Relaxed surfaces of CoGeCu (P4/nmm)

Miller indices refer to the conventional cell with roughly a = 3.7 Å, c = 5.6 Å. A slab's termination, or an adsorbate's site, needn't be the most stable one. Unless it was free, the lattice is the bulk crystal's, which may come from another functional.

A (001) slab (4 Co, 4 Cu and 4 Ge atoms), relaxed in RPBE:
12
Lattice="3.734 0 0 0 3.734 0 0 0 23.8293" pbc="T T F"
Cu 2.801 2.801 7.236
Ge 0.934 0.934 7.431
Co 2.801 0.934 8.983
Co 0.934 2.801 8.983
Ge 2.801 2.801 10.491
Cu 0.934 0.934 10.873
Cu 2.801 2.801 12.956
Ge 0.934 0.934 13.338
Co 2.801 0.934 14.847
Co 0.934 2.801 14.847
Ge 2.801 2.801 16.399
Cu 0.934 0.934 16.593

A (001) slab with C added as an adsorbate (1 C, 8 Co, 8 Cu and 8 Ge atoms), relaxed in RPBE with the first 16 atoms held:
25
Lattice="3.734 3.734 0 -3.734 3.734 0 0 0 23.8293" pbc="T T F"
Cu -0.934 2.801 5.986
Cu 2.801 2.801 5.986
Ge 0.934 0.934 6.181
Ge 0.934 4.668 6.181
Co -0.934 0.934 7.733
Co -2.801 2.801 7.733
Co 0.934 2.801 7.733
Co -0.934 4.668 7.733
Ge -0.934 2.801 9.241
Ge 2.801 2.801 9.241
Cu 0.934 0.934 9.623
Cu 0.934 4.668 9.623
Cu -0.934 2.801 11.706
Cu 2.801 2.801 11.706
Ge 0.934 0.934 12.088
Ge 0.934 4.668 12.088
Co -2.801 2.801 13.589
Co 0.934 2.801 13.589
Co -0.934 4.668 13.561
Co -0.934 0.934 13.687
Ge -0.934 2.9 15.212
Ge -0.934 6.435 15.212
Cu -2.714 4.668 15.41
Cu 0.847 4.668 15.41
C -0.934 0.934 15.713

A (001) slab with CH3 added as an adsorbate (1 C, 8 Co, 8 Cu, 8 Ge and 3 H atoms), relaxed in RPBE with the first 16 atoms held:
28
Lattice="3.734 3.734 0 -3.734 3.734 0 0 0 23.8293" pbc="T T F"
Cu -0.934 2.801 5.986
Cu 2.801 2.801 5.986
Ge 0.934 0.934 6.181
Ge 0.934 4.668 6.181
Co -0.934 0.934 7.733
Co -2.801 2.801 7.733
Co 0.934 2.801 7.733
Co -0.934 4.668 7.733
Ge -0.934 2.801 9.241
Ge 2.801 2.801 9.241
Cu 0.934 0.934 9.623
Cu 0.934 4.668 9.623
Cu -0.934 2.801 11.706
Cu 2.801 2.801 11.706
Ge 0.934 0.934 12.088
Ge 0.934 4.668 12.088
Co -0.934 0.946 13.593
Co -2.788 2.801 13.594
Co 0.921 2.801 13.594
Co -0.934 4.655 13.596
Ge 2.801 2.8 15.12
Cu 0.93 0.937 15.249
Ge -0.934 2.802 15.187
Cu 0.937 4.671 15.249
C 2.801 2.806 17.177
H -0.934 5.506 17.547
H 1.905 3.321 17.551
H -0.038 7.055 17.551

A (001) slab with CH3 added as an adsorbate (1 C, 8 Co, 8 Cu, 8 Ge and 3 H atoms), relaxed in RPBE with the first 16 atoms held:
28
Lattice="3.734 3.734 0 -3.734 3.734 0 0 0 23.8293" pbc="T T F"
Cu -0.934 2.801 5.986
Cu 2.801 2.801 5.986
Ge 0.934 0.934 6.181
Ge 0.934 4.668 6.181
Co -0.934 0.934 7.733
Co -2.801 2.801 7.733
Co 0.934 2.801 7.733
Co -0.934 4.668 7.733
Ge -0.934 2.801 9.241
Ge 2.801 2.801 9.241
Cu 0.934 0.934 9.623
Cu 0.934 4.668 9.623
Cu -0.934 2.801 11.706
Cu 2.801 2.801 11.706
Ge 0.934 0.934 12.088
Ge 0.934 4.668 12.088
Co 0.934 2.824 13.595
Co -0.911 4.668 13.595
Co 2.776 4.668 13.595
Co 0.934 6.51 13.594
Ge -0.932 2.802 15.094
Ge 2.802 2.802 15.094
Cu 0.931 0.931 15.284
Cu 0.932 4.668 15.72
C 0.879 4.62 17.73
H 1.153 3.62 18.089
H -0.13 4.865 18.086
H 1.589 5.354 18.133
